Relaxed structures from a DFT study of Cr on Si's site in SiC (P63mc)

They can include metastable forms and reference structures, such as a clean host or a free molecule. Learned potentials proposed many of the starting structures, and made any amorphous part.

A periodic cell (C92CrSi91, charge -2, atomic moments summing to 2.9 μB), relaxed in r2SCAN:
184
Lattice="1.5389 7.9964 10.0772 10.7724 7.9964 0 -9.2335 10.6619 0" pbc="T T T"
Si -1.542 2.658 0.025
Si 1.536 2.659 0.025
Si -3.083 5.324 0.002
Si -0.002 5.317 0.008
Si 3.079 5.325 0.002
Si 6.156 5.332 0.006
Si -4.62 7.998 0.004
Si -1.541 7.991 0.005
Si 1.538 7.991 0.006
Si 4.617 7.998 0.004
Si 7.699 7.997 0.007
Si -6.162 10.667 0.008
Si -3.081 10.663 0.005
Si -0.002 10.66 0.003
Si 3.074 10.663 0.003
Si 6.154 10.664 0.004
Si -4.621 13.331 0.009
Si -1.539 13.328 0.003
Si 1.541 13.329 0.002
Si 4.617 13.326 0.005
Si 0.005 15.992 0.003
Si 3.074 15.995 0.005
Si 1.537 18.659 0.015
C 1.676 2.722 1.846
C 9.091 10.723 1.845
C 1.54 18.532 1.834
C -0.003 5.323 1.896
C 3.091 5.347 1.891
C -4.619 8 1.892
C -1.541 7.995 1.893
C 1.535 7.995 1.893
C 4.616 7.999 1.893
C 7.689 7.997 1.892
C -6.151 10.661 1.891
C -3.077 10.657 1.893
C -0.003 10.657 1.891
C 3.065 10.659 1.891
C 6.122 10.657 1.891
C -4.586 13.321 1.895
C -1.532 13.319 1.892
C 1.54 13.323 1.891
C 4.617 13.322 1.892
C 7.679 13.347 1.889
C -3.075 15.992 1.893
C -0.008 15.974 1.891
C 3.09 15.975 1.892
Si -1.563 4.427 2.517
Si 1.558 4.426 2.516
Si -3.085 7.11 2.522
Si -0.002 7.095 2.524
Si 3.081 7.11 2.522
Si 6.161 7.109 2.519
Si -4.624 9.777 2.521
Si -1.541 9.77 2.524
Si 1.534 9.771 2.524
Si 4.606 9.774 2.521
Si 7.694 9.787 2.518
Cr 10.771 9.775 2.488
Si -6.158 12.449 2.52
Si -3.069 12.437 2.522
Si 0.003 12.436 2.52
Si 3.076 12.437 2.519
Si 6.155 12.431 2.518
Si -4.613 15.097 2.52
Si -1.537 15.098 2.519
Si 1.541 15.105 2.517
Si 4.617 15.099 2.52
Si 0.013 17.772 2.511
Si 3.064 17.774 2.512
C 1.543 4.438 4.419
C -0.003 7.103 4.419
C 3.08 7.107 4.418
C -4.621 9.773 4.417
C -1.542 9.77 4.418
C 1.536 9.771 4.418
C 4.613 9.772 4.417
C 7.688 9.773 4.42
C -6.15 12.439 4.421
C -3.074 12.436 4.418
C 0.001 12.438 4.415
C 3.077 12.439 4.414
C 6.154 12.437 4.416
C 9.227 12.436 4.419
C -4.614 15.103 4.417
C -1.539 15.102 4.416
C 1.538 15.104 4.415
C 4.616 15.103 4.417
C 7.69 15.104 4.419
C -3.075 17.769 4.416
C 0.002 17.769 4.415
C 3.075 17.768 4.415
C 1.538 20.44 4.557
Si -0.002 5.316 5.036
Si -1.541 7.992 5.041
Si 1.537 7.992 5.041
Si 4.62 7.995 5.04
Si 9.247 10.648 5.049
Si -3.083 10.66 5.039
Si -0.003 10.661 5.042
Si 3.077 10.661 5.042
Si 6.159 10.658 5.041
Si -4.62 13.324 5.04
Si -1.539 13.327 5.04
Si 1.539 13.329 5.041
Si 4.617 13.327 5.04
Si 7.696 13.322 5.041
Si -6.157 15.987 5.039
Si -3.077 15.993 5.04
Si 0.001 15.999 5.038
Si 3.075 15.999 5.039
Si 6.152 15.994 5.041
Si -1.531 18.662 5.038
Si 1.539 18.683 5.045
Si 4.606 18.663 5.037
Si 3.062 21.308 5.048
C 1.538 7.991 6.927
C -3.083 10.66 6.925
C -0.004 10.66 6.926
C 3.076 10.662 6.927
C 6.153 10.662 6.93
C -4.612 13.329 6.932
C -1.539 13.33 6.925
C 1.537 13.326 6.927
C 4.614 13.331 6.926
C 7.689 13.328 6.933
C 10.769 13.321 6.926
C -6.149 15.991 6.927
C -3.075 15.994 6.931
C 0 15.991 6.932
C 3.076 15.99 6.932
C 6.151 15.994 6.931
C 9.229 15.989 6.927
C 1.539 18.643 6.949
C -4.615 18.658 6.927
C -1.538 18.659 6.933
C 4.614 18.658 6.931
C -0.016 21.331 6.952
C 3.093 21.331 6.951
Si -0.003 8.881 7.564
Si 3.077 8.883 7.565
Si 1.536 11.548 7.568
Si -1.546 11.552 7.558
Si 4.618 11.553 7.561
Si 7.691 11.55 7.572
Si -3.077 14.217 7.562
Si 0 14.215 7.563
Si 3.074 14.214 7.564
Si 6.153 14.216 7.563
Si 9.234 14.211 7.562
Si -7.695 16.87 7.557
Si -4.616 16.882 7.562
Si -1.537 16.884 7.562
Si 1.537 16.88 7.569
Si 4.612 16.884 7.561
Si 7.693 16.881 7.561
Si -3.077 19.548 7.563
Si 0.003 19.549 7.564
Si 3.073 19.549 7.563
Si 6.151 19.548 7.56
Si 1.539 22.205 7.564
Si 4.62 22.213 7.57
C 3.081 8.882 9.447
C -1.552 11.555 9.433
C 4.623 11.556 9.437
C 10.765 16.877 9.446
C 3.078 24.865 9.434
C 1.535 11.549 9.452
C -3.08 14.219 9.455
C -0.002 14.212 9.457
C 3.076 14.213 9.459
C 6.156 14.219 9.456
C 9.234 14.213 9.456
C -4.617 16.883 9.456
C -1.539 16.881 9.458
C 1.537 16.875 9.464
C 4.614 16.881 9.457
C 7.693 16.882 9.454
C -3.078 19.548 9.457
C -0.002 19.545 9.461
C 3.076 19.546 9.46
C 6.15 19.546 9.454
C -1.541 22.215 9.464
C 1.539 22.209 9.459
C 4.624 22.213 9.462

A periodic cell (C92CrSi91, charge -1, atomic moments summing to 2.4 μB), relaxed in r2SCAN:
184
Lattice="1.5389 7.9964 10.0772 10.7724 7.9964 0 -9.2335 10.6619 0" pbc="T T T"
Si -1.542 2.66 0.002
Si 1.533 2.661 0.008
Si -3.081 5.326 -0.001
Si -0.001 5.322 0.005
Si 3.079 5.326 0.002
Si 6.156 5.332 0.004
Si -4.622 7.996 0.002
Si -1.542 7.991 0.006
Si 1.537 7.99 0.006
Si 4.617 7.996 0.002
Si 7.698 7.998 0.001
Si 10.767 7.995 0.002
Si -6.164 10.665 0.005
Si -3.083 10.66 0.006
Si -0.004 10.657 0.006
Si 3.074 10.659 0.005
Si 6.156 10.664 -0.001
Si -4.621 13.328 0.005
Si -1.542 13.326 0.006
Si 1.538 13.325 0.005
Si 4.615 13.326 0.005
Si 0.003 15.992 0
Si 3.072 15.993 0.002
C 9.152 10.7 1.84
C 1.531 18.566 1.838
C 1.614 2.707 1.857
C -0.001 5.327 1.892
C 3.086 5.342 1.89
C -4.622 7.997 1.89
C -1.543 7.993 1.893
C 1.539 7.992 1.894
C 4.617 8 1.89
C 7.692 7.994 1.889
C -6.16 10.662 1.893
C -3.082 10.658 1.894
C -0.004 10.658 1.895
C 3.071 10.658 1.893
C 6.139 10.662 1.89
C -4.603 13.326 1.893
C -1.538 13.322 1.895
C 1.538 13.322 1.894
C 4.615 13.322 1.893
C 7.684 13.337 1.889
C -3.076 15.994 1.891
C -0.007 15.977 1.891
C 3.08 15.98 1.891
Si -1.549 4.434 2.517
Si 1.547 4.436 2.524
Si -3.085 7.108 2.52
Si -0.002 7.1 2.52
Si 3.082 7.108 2.521
Si 6.159 7.11 2.52
Si -4.627 9.773 2.52
Si -1.544 9.769 2.522
Si 1.535 9.768 2.522
Si 4.613 9.774 2.521
Si 7.691 9.779 2.515
Cr 10.766 9.767 2.536
Si -6.155 12.447 2.525
Si -3.076 12.436 2.522
Si -0.001 12.435 2.524
Si 3.077 12.435 2.523
Si 6.155 12.436 2.521
Si -4.614 15.104 2.52
Si -1.54 15.1 2.521
Si 1.537 15.102 2.522
Si 4.614 15.1 2.52
Si 0.004 17.762 2.516
Si 3.066 17.765 2.52
C 1.54 4.442 4.422
C -0.002 7.105 4.414
C 3.077 7.106 4.416
C -4.62 9.771 4.415
C -1.541 9.771 4.415
C 1.537 9.771 4.415
C 4.615 9.773 4.416
C 7.696 9.772 4.417
C -6.156 12.439 4.423
C -3.078 12.437 4.417
C -0.002 12.437 4.418
C 3.076 12.437 4.418
C 6.154 12.437 4.417
C 9.23 12.435 4.417
C -4.617 15.102 4.415
C -1.54 15.104 4.416
C 1.537 15.103 4.419
C 4.614 15.103 4.415
C 7.691 15.103 4.414
C -3.08 17.769 4.416
C 0 17.771 4.419
C 3.074 17.77 4.42
C 1.546 20.442 4.558
Si -0.003 5.322 5.036
Si -1.541 7.992 5.038
Si 1.537 7.993 5.04
Si 4.615 7.995 5.039
Si -3.083 10.659 5.038
Si -0.002 10.659 5.042
Si 3.076 10.659 5.042
Si 6.161 10.658 5.038
Si -4.622 13.325 5.041
Si -1.541 13.329 5.039
Si 1.537 13.327 5.041
Si 4.616 13.327 5.038
Si 7.696 13.323 5.039
Si -6.158 15.988 5.039
Si -3.081 15.993 5.039
Si -0.001 15.998 5.04
Si 3.075 15.996 5.04
Si 6.153 15.992 5.039
Si -1.537 18.66 5.037
Si 4.611 18.661 5.039
Si 9.242 10.658 5.058
Si 1.539 18.669 5.058
Si 3.07 21.32 5.062
C 1.537 7.993 6.924
C -3.082 10.659 6.923
C -0.004 10.662 6.926
C 3.077 10.661 6.927
C 6.156 10.66 6.927
C -4.616 13.326 6.932
C -1.54 13.328 6.924
C 1.538 13.327 6.928
C 4.617 13.327 6.925
C 7.692 13.326 6.93
C 10.769 13.324 6.924
C -6.153 15.99 6.926
C -3.08 15.992 6.929
C -0.001 15.991 6.932
C 3.076 15.99 6.932
C 6.153 15.992 6.928
C 9.23 15.991 6.924
C -4.617 18.658 6.926
C -1.541 18.656 6.931
C 4.614 18.657 6.931
C 1.536 18.644 6.954
C -0.013 21.328 6.954
C 3.092 21.331 6.957
Si -0.003 8.882 7.56
Si 3.077 8.883 7.562
Si 1.537 11.55 7.563
Si 4.619 11.549 7.556
Si -1.546 11.552 7.555
Si 7.691 11.551 7.571
Si -3.079 14.214 7.559
Si -0.002 14.214 7.56
Si 3.079 14.213 7.56
Si 6.155 14.215 7.559
Si 9.233 14.213 7.559
Si -7.696 16.873 7.554
Si -4.621 16.882 7.559
Si -1.541 16.88 7.561
Si 1.537 16.877 7.571
Si 4.615 16.881 7.561
Si 7.694 16.88 7.559
Si -3.08 19.547 7.561
Si -0.002 19.546 7.567
Si 3.075 19.547 7.567
Si 6.154 19.545 7.561
Si 1.538 22.21 7.566
Si 4.619 22.213 7.571
C 3.078 8.881 9.448
C -1.55 11.555 9.433
C 1.536 11.551 9.448
C 4.622 11.552 9.439
C 10.766 16.877 9.443
C 3.077 24.866 9.432
C -3.081 14.216 9.454
C -0.002 14.213 9.455
C 3.077 14.212 9.455
C 6.156 14.217 9.453
C 9.233 14.215 9.454
C -4.619 16.881 9.454
C -1.541 16.879 9.457
C 1.537 16.873 9.465
C 4.613 16.878 9.457
C 7.693 16.881 9.453
C -3.08 19.547 9.457
C -0.004 19.543 9.464
C 3.075 19.542 9.463
C 6.15 19.546 9.456
C -1.542 22.214 9.463
C 1.537 22.208 9.461
C 4.619 22.211 9.463

A periodic cell (C92CrSi91, charge +1, atomic moments summing to 1 μB), relaxed in r2SCAN:
184
Lattice="1.5389 7.9964 10.0772 10.7724 7.9964 0 -9.2335 10.6619 0" pbc="T T T"
Si 6.151 5.33 -0.001
C 1.539 2.683 1.871
C 0 5.337 1.888
C 3.075 5.331 1.887
C -4.614 7.995 1.887
C -1.539 7.999 1.886
C 1.537 7.999 1.885
C 4.614 7.995 1.887
C 7.688 7.993 1.886
C -6.151 10.659 1.886
C -3.077 10.662 1.885
C 0.001 10.664 1.883
C 3.081 10.663 1.884
C 6.163 10.662 1.885
C 9.23 10.682 1.873
C -4.625 13.326 1.886
C -1.542 13.328 1.884
C 1.539 13.328 1.884
C 4.62 13.327 1.886
C 7.696 13.329 1.887
C -3.083 15.99 1.888
C -0.003 15.989 1.887
C 3.08 15.989 1.887
C 1.539 18.631 1.899
Si -1.536 4.468 2.533
Si 1.534 4.467 2.533
Si -3.075 7.112 2.521
Si 0 7.118 2.52
Si 3.074 7.113 2.52
Si 6.145 7.102 2.52
Si -4.607 9.769 2.521
Si -1.536 9.776 2.517
Si 1.539 9.776 2.515
Si 4.614 9.771 2.519
Si 7.683 9.758 2.527
Cr 10.771 9.77 2.519
Si -6.144 12.423 2.529
Si -3.077 12.435 2.52
Si 0 12.439 2.515
Si 3.079 12.439 2.516
Si 6.157 12.44 2.52
Si -4.621 15.104 2.522
Si -1.546 15.1 2.52
Si 1.539 15.101 2.518
Si 4.623 15.101 2.52
Si -0.026 17.756 2.527
Si 3.101 17.757 2.528
C 1.54 4.445 4.419
C -0.001 7.108 4.414
C 3.078 7.109 4.413
C -4.617 9.773 4.414
C -1.54 9.773 4.411
C 1.537 9.773 4.41
C 4.615 9.773 4.411
C 7.688 9.77 4.412
C -6.15 12.437 4.414
C -3.077 12.438 4.412
C 0 12.439 4.409
C 3.077 12.439 4.41
C 6.155 12.439 4.413
C 9.231 12.441 4.42
C -4.617 15.104 4.415
C -1.541 15.101 4.413
C 1.538 15.103 4.411
C 4.617 15.103 4.413
C 7.693 15.105 4.414
C -3.079 17.768 4.413
C -0.006 17.763 4.415
C 3.082 17.764 4.415
C 1.538 20.431 4.42
Si -0.001 5.336 5.045
Si -1.541 7.998 5.037
Si 1.538 7.998 5.034
Si 4.616 7.997 5.037
Si -3.077 10.661 5.038
Si -0.001 10.662 5.031
Si 3.075 10.662 5.032
Si 6.146 10.664 5.038
Si 9.207 10.668 5.038
Si -4.608 13.329 5.041
Si -1.538 13.324 5.036
Si 1.538 13.324 5.034
Si 4.614 13.326 5.037
Si 7.687 13.332 5.043
Si -6.151 15.998 5.042
Si -3.077 15.991 5.04
Si -0.002 15.981 5.04
Si 3.078 15.982 5.04
Si 6.155 15.992 5.04
Si 1.537 18.624 5.039
Si -1.545 18.654 5.044
Si 4.622 18.654 5.045
Si 3.102 21.33 5.038
C 1.538 7.996 6.924
C -3.078 10.662 6.926
C -0.001 10.66 6.922
C 3.077 10.661 6.921
C 6.154 10.662 6.924
C -4.615 13.328 6.926
C -1.539 13.327 6.925
C 1.538 13.326 6.923
C 4.615 13.328 6.925
C 7.692 13.329 6.928
C 10.772 13.328 6.93
C -6.154 15.995 6.929
C -3.077 15.993 6.927
C -0.001 15.99 6.925
C 3.078 15.99 6.926
C 6.154 15.993 6.927
C 9.232 15.992 6.926
C -4.616 18.658 6.925
C -1.54 18.658 6.927
C 1.539 18.66 6.921
C 4.617 18.658 6.927
C -0.001 21.324 6.923
C 3.078 21.324 6.922
Si -0.002 8.883 7.547
Si 3.078 8.884 7.547
Si -1.539 11.55 7.55
Si 1.538 11.551 7.545
Si 4.615 11.551 7.55
Si 7.689 11.553 7.557
Si -3.075 14.216 7.558
Si 0 14.213 7.556
Si 3.076 14.214 7.557
Si 6.152 14.217 7.559
Si 9.23 14.216 7.558
Si -7.694 16.883 7.555
Si -4.614 16.882 7.558
Si -1.538 16.88 7.558
Si 1.539 16.875 7.556
Si 4.616 16.881 7.558
Si 7.693 16.881 7.556
Si -3.079 19.547 7.556
Si -0.002 19.546 7.556
Si 3.08 19.547 7.556
Si 6.157 19.547 7.557
Si 1.539 22.213 7.556
Si 4.622 22.214 7.558
C 3.078 8.881 9.446
C -1.539 11.55 9.449
C 1.538 11.552 9.443
C 4.615 11.551 9.448
C 1.539 16.883 9.449
C 10.77 16.877 9.447
C 0 19.548 9.448
C 3.079 19.549 9.448
C 1.538 22.213 9.449
C -3.076 14.216 9.453
C 0 14.215 9.452
C 3.076 14.215 9.452
C 6.153 14.215 9.453
C 9.231 14.215 9.453
C -4.615 16.881 9.453
C -1.538 16.882 9.452
C 4.616 16.881 9.451
C 7.694 16.88 9.452
C -3.079 19.547 9.451
C 6.158 19.546 9.451
C -1.542 22.211 9.451
C 4.619 22.213 9.451
C 3.077 24.879 9.458
Si 0.002 10.658 10.045
Si 3.074 10.659 10.044
Si 1.538 8.002 10.054
Si -1.538 13.329 10.075
Si 1.538 13.331 10.072
Si 4.614 13.329 10.074
Si -3.075 15.992 10.076
Si 0 15.994 10.075
Si 3.077 15.994 10.074
Si 6.153 15.992 10.075
Si 9.227 15.989 10.072
Si -4.613 18.655 10.072
Si -1.538 18.658 10.074
Si 1.54 18.66 10.073
Si 4.618 18.659 10.073
Si 7.694 18.656 10.072
Si -3.079 21.322 10.072
Si -0.001 21.324 10.073
Si 3.079 21.325 10.073
Si 6.158 21.323 10.075
Si 1.534 23.987 10.075
Si 4.621 23.988 10.075

A periodic cell (C48CrSi47, charge +2), relaxed in HSE06:
96
Lattice="0 0 10.0772 9.2335 5.3309 0 0 10.6619 0" pbc="T T T"
C 0.002 0.033 1.9
C 1.502 2.644 1.898
C 4.602 2.66 1.886
C 0 5.341 1.883
C 3.068 5.321 1.886
C 6.146 5.325 1.885
C 1.537 8.01 1.885
C 4.625 7.992 1.885
C 7.722 7.982 1.901
C 3.087 10.656 1.883
C 6.166 10.654 1.885
C 7.696 13.336 1.886
Si 4.604 4.435 2.526
Si 7.654 4.434 2.539
Si 1.523 4.479 2.54
Si -0.001 7.122 2.524
Si 3.079 7.108 2.526
Si 6.128 7.076 2.539
Cr 9.229 7.106 2.525
Si 1.58 9.766 2.539
Si 4.628 9.765 2.524
Si 7.708 9.812 2.539
Si 3.102 12.406 2.54
Si 6.157 12.438 2.526
C 1.537 4.449 4.418
C 4.614 4.44 4.416
C 7.687 4.438 4.417
C 0 7.11 4.415
C 3.077 7.107 4.414
C 6.148 7.104 4.417
C 9.232 7.107 4.356
C 1.546 9.769 4.417
C 4.619 9.771 4.415
C 7.694 9.781 4.417
C 3.083 12.434 4.418
C 6.155 12.438 4.414
Si 1.583 2.691 5.033
Si -0.001 5.341 5.05
Si 3.085 5.337 5.047
Si 6.146 5.325 5.05
Si 1.54 7.987 5.046
Si 4.607 7.999 5.046
Si 7.648 8.023 5.032
Si 0 10.609 5.032
Si 3.087 10.656 5.05
Si 6.148 10.668 5.047
Si 4.626 13.33 5.047
Si 7.693 13.317 5.046
C 0 0.009 6.911
C 1.53 2.66 6.912
C 4.615 2.664 6.931
C 0.001 5.334 6.929
C 3.076 5.329 6.931
C 6.152 5.328 6.929
C 1.54 7.999 6.93
C 4.618 7.995 6.93
C 7.702 7.991 6.911
C 3.082 10.66 6.929
C 6.158 10.661 6.93
C 7.695 13.329 6.93
Si 0 3.561 7.542
Si 7.688 6.215 7.542
Si 1.546 11.546 7.542
Si 3.079 3.554 7.552
Si 1.54 6.222 7.56
Si 4.614 6.218 7.559
Si 0.001 8.884 7.551
Si 3.081 8.884 7.559
Si 6.155 8.885 7.551
Si 4.621 11.549 7.56
Si 7.696 11.553 7.559
Si 6.155 14.213 7.56
C 0.001 3.56 9.444
C 7.69 6.216 9.444
C 1.545 11.548 9.443
C 3.07 3.549 9.46
C 6.151 3.552 9.454
C 1.539 6.225 9.454
C 4.613 6.216 9.454
C 0.001 8.895 9.459
C 3.083 8.884 9.453
C 6.165 8.88 9.459
C 4.622 11.547 9.454
C 7.698 11.555 9.453
Si 0 0.014 10.028
Si 1.525 2.657 10.029
Si 7.707 7.989 10.029
Si 0.001 5.343 10.067
Si 3.072 5.332 10.072
Si 6.144 5.324 10.068
Si 1.544 8.001 10.07
Si 4.617 7.99 10.071
Si 3.088 10.656 10.067
Si 6.162 10.664 10.07
Si 4.614 13.321 10.072
Si 7.69 13.33 10.071

A periodic cell (C48CrSi47, charge +1, net moment 1 μB), relaxed in HSE06:
96
Lattice="0 0 10.0772 9.2335 5.3309 0 0 10.6619 0" pbc="T T T"
Si 1.541 7.997 -0.001
Si 4.617 7.995 -0.001
Si 6.158 10.663 -0.001
Si 7.692 13.327 0
C 1.527 2.675 1.877
C 4.604 2.663 1.889
C 0.001 5.342 1.887
C 3.074 5.327 1.89
C 6.151 5.327 1.889
C 1.544 7.999 1.889
C 4.622 7.995 1.89
C 7.696 8.014 1.881
C 0.002 10.644 1.903
C 3.081 10.658 1.888
C 6.157 10.662 1.89
C 7.69 13.327 1.89
Si 4.608 4.439 2.525
Si 7.67 4.432 2.534
Si 1.53 4.466 2.533
Si 3.08 7.105 2.526
Si 6.142 7.09 2.532
Cr 9.227 7.102 2.52
Si 1.562 9.762 2.534
Si 4.622 9.77 2.523
Si 7.701 9.801 2.533
Si 3.085 12.42 2.533
Si 6.153 12.437 2.525
Si 9.232 12.448 2.523
C 1.54 4.444 4.418
C 4.615 4.439 4.417
C -0.001 7.108 4.415
C 3.078 7.105 4.417
C 6.149 7.105 4.417
C 9.231 7.105 4.409
C 1.543 9.766 4.42
C 4.617 9.771 4.416
C 7.692 9.777 4.418
C 3.081 12.435 4.418
C 6.154 12.436 4.417
C 7.688 15.097 4.42
Si 1.561 2.673 5.036
Si 0 5.334 5.043
Si 3.082 5.332 5.045
Si 6.151 5.327 5.046
Si 1.54 7.988 5.044
Si 4.611 7.996 5.045
Si 7.669 8.005 5.037
Si 3.082 10.656 5.046
Si 6.152 10.663 5.045
Si 4.621 13.327 5.044
Si 7.693 13.319 5.045
Si 9.232 15.961 5.036
C 0.001 0.002 6.92
C 1.538 2.662 6.922
C 4.616 2.665 6.93
C 0 5.334 6.926
C 3.079 5.331 6.931
C 6.154 5.329 6.93
C 1.538 7.995 6.931
C 4.617 7.996 6.931
C 7.697 7.994 6.923
C 3.08 10.659 6.93
C 6.155 10.662 6.931
C 7.694 13.326 6.931
Si 0.002 3.56 7.546
Si 3.08 3.556 7.556
Si 1.54 6.218 7.561
Si 4.617 6.219 7.561
Si 7.693 6.216 7.55
Si 0 8.883 7.557
Si 3.078 8.883 7.561
Si 6.155 8.886 7.556
Si 1.543 11.547 7.551
Si 7.695 11.55 7.561
Si 4.618 11.55 7.562
Si 6.155 14.214 7.561
C 0.001 3.558 9.442
C 7.693 6.219 9.45
C 1.542 11.549 9.45
C 3.077 3.553 9.454
C 6.154 3.553 9.456
C 1.54 6.221 9.455
C 4.617 6.219 9.457
C 0 8.89 9.46
C 3.08 8.884 9.456
C 6.158 8.884 9.454
C 4.618 11.549 9.456
C 7.695 11.552 9.455
Si 1.532 2.664 10.047
Si 7.7 7.996 10.047
Si 0 0.009 10.054
Si 0 5.336 10.073
Si 3.075 5.331 10.076
Si 6.151 5.327 10.074
Si 3.083 10.658 10.074
Si 4.615 13.325 10.076

A periodic cell (C48CrSi47, net moment 2 μB), relaxed in HSE06:
96
Lattice="0 0 10.0772 9.2335 5.3309 0 0 10.6619 0" pbc="T T T"
Si -0.001 5.33 -0.001
Si 6.158 5.332 -0.001
Si 1.539 7.993 -0.001
Si 4.614 7.998 -0.001
Si 3.077 10.661 -0.001
Si 6.152 10.663 -0.001
Si 7.694 13.323 -0.001
C 1.583 2.691 1.869
C 3.081 5.336 1.887
C 6.153 5.33 1.89
C 1.54 7.99 1.888
C 4.608 7.997 1.887
C 7.645 8.024 1.868
C -0.001 10.605 1.87
C 3.081 10.659 1.888
C 6.152 10.667 1.887
C 9.232 10.664 1.888
C 4.621 13.329 1.887
C 7.691 13.319 1.888
Si 4.613 4.442 2.518
Si 1.54 4.452 2.521
Si 3.077 7.109 2.52
Si 6.143 7.106 2.522
Cr 9.23 7.106 2.512
Si 1.547 9.764 2.521
Si 4.617 9.771 2.518
Si 7.69 9.784 2.522
Si 3.088 12.435 2.52
Si 6.154 12.438 2.519
Si 9.231 12.439 2.519
Si 7.685 15.094 2.522
C 1.539 4.444 4.415
C 4.614 4.442 4.413
C 3.077 7.107 4.413
C 6.15 7.107 4.415
C 1.541 9.768 4.415
C 4.617 9.773 4.414
C 7.692 9.778 4.415
C 3.081 12.438 4.414
C 6.154 12.439 4.413
C 9.232 12.44 4.413
C 7.691 15.101 4.415
C 9.232 7.106 4.465
Si 1.546 2.668 5.04
Si 4.618 2.666 5.038
Si 0.001 5.333 5.038
Si 3.078 5.332 5.038
Si 6.153 5.329 5.038
Si 1.54 7.993 5.039
Si 4.614 7.996 5.038
Si 7.687 8.001 5.039
Si 0.001 10.652 5.041
Si 3.079 10.66 5.038
Si 6.155 10.664 5.038
Si 7.693 13.326 5.039
C 1.544 2.668 6.93
C 4.619 2.667 6.926
C 3.081 5.333 6.926
C 6.157 5.331 6.926
C 1.539 7.992 6.926
C 4.615 7.997 6.926
C 7.692 7.999 6.929
C 0.001 10.655 6.931
C 3.078 10.659 6.925
C 6.152 10.663 6.926
C 9.232 10.663 6.926
C 7.693 13.324 6.926
Si 0.002 3.555 7.554
Si 3.083 3.557 7.556
Si 6.157 3.554 7.558
Si 1.541 6.216 7.558
Si 4.62 6.221 7.558
Si 7.696 6.22 7.555
Si 0 8.878 7.556
Si 3.077 8.883 7.558
Si 6.153 8.887 7.555
Si 1.541 11.55 7.554
Si 7.693 11.548 7.558
Si 4.615 11.552 7.557
C 1.541 0.889 9.448
C 0.002 3.555 9.449
C 3.086 3.558 9.447
C 7.698 6.219 9.449
C 0 8.877 9.448
C 6.15 8.889 9.447
C 6.159 3.555 9.453
C 1.54 6.217 9.453
C 4.621 6.222 9.453
C 3.076 8.885 9.452
C 7.694 11.547 9.453
C 4.615 11.552 9.452
Si 1.544 2.667 10.063
Si 4.619 2.666 10.076
Si 3.081 5.332 10.076
Si 7.691 7.999 10.062
Si 0.002 10.656 10.064

A periodic cell (C48CrSi47, charge -1, net moment 3 μB), relaxed in HSE06:
96
Lattice="0 0 10.0772 9.2335 5.3309 0 0 10.6619 0" pbc="T T T"
Si 1.54 2.666 0.014
Si 4.618 2.667 0.003
Si 3.08 5.331 0.004
Si 1.535 7.993 -0.001
Si 4.613 8.001 0
Si 3.069 10.665 0.003
Si 6.151 10.66 0
Si 9.232 10.652 0.003
Si 7.697 13.321 -0.001
C 7.6 8.028 1.828
C 9.214 15.894 1.826
C 1.616 2.709 1.873
C 0 5.327 1.891
C 3.082 5.342 1.89
C 6.147 5.325 1.884
C 1.538 7.985 1.889
C 4.596 7.999 1.889
C 3.074 10.663 1.89
C 6.145 10.666 1.889
C 4.628 13.325 1.89
C 7.686 13.307 1.889
Si 3.079 1.787 2.524
Si 1.548 4.437 2.525
Si 4.612 4.44 2.515
Si 3.071 7.108 2.516
Si 6.144 7.111 2.504
Cr 9.22 7.099 2.524
Si 1.523 9.77 2.506
Si 4.609 9.773 2.516
Si 7.685 9.761 2.508
Si 6.153 12.433 2.516
Si 9.229 12.432 2.516
Si 7.692 15.093 2.503
C 3.086 1.781 4.423
C 1.547 4.448 4.423
C 4.618 4.443 4.412
C 0.002 7.108 4.413
C 3.08 7.112 4.412
C 6.16 7.112 4.408
C 1.538 9.775 4.408
C 4.617 9.775 4.413
C 7.694 9.773 4.409
C 6.16 12.438 4.412
C 7.7 15.106 4.407
C 0.025 1.794 4.549
Si 0.007 0.016 5.047
Si 0.002 5.328 5.033
Si 3.083 5.335 5.037
Si 6.162 5.335 5.027
Si 1.541 8.001 5.032
Si 4.622 7.996 5.033
Si 7.711 7.996 5.048
Si 3.076 10.665 5.033
Si 6.16 10.662 5.033
Si 4.623 13.329 5.037
Si 7.697 13.332 5.033
Si 1.544 2.669 5.063
C 0.002 5.329 6.924
C 3.083 5.335 6.926
C 6.158 5.332 6.917
C 1.54 7.993 6.92
C 4.614 7.998 6.922
C 7.685 8.004 6.939
C 0.003 10.649 6.938
C 3.077 10.664 6.924
C 6.153 10.664 6.921
C 4.623 13.329 6.926
C 7.695 13.323 6.921
C 1.562 2.678 6.953
Si 1.539 0.894 7.564
Si 0.005 3.55 7.564
Si 3.091 3.561 7.571
Si 6.161 3.556 7.555
Si 1.542 6.217 7.557
Si 4.622 6.222 7.555
Si 7.697 6.22 7.556
Si 0.001 8.877 7.556
Si 3.076 8.887 7.555
Si 6.15 8.889 7.557
Si 7.696 11.547 7.555
Si 4.617 11.553 7.557
C 7.69 6.216 9.442
C 0.001 8.863 9.433
C 6.137 8.896 9.434
C 1.536 0.888 9.454
C 3.091 3.561 9.453
C 1.539 6.215 9.453
C 4.618 6.224 9.45
C 3.073 8.886 9.45
C 9.232 8.882 9.455
C 7.694 11.545 9.45
C 4.614 11.552 9.453
C 6.16 14.214 9.45
Si 6.158 5.332 10.073
Si 7.68 7.994 10.07
Si 9.225 15.98 10.069
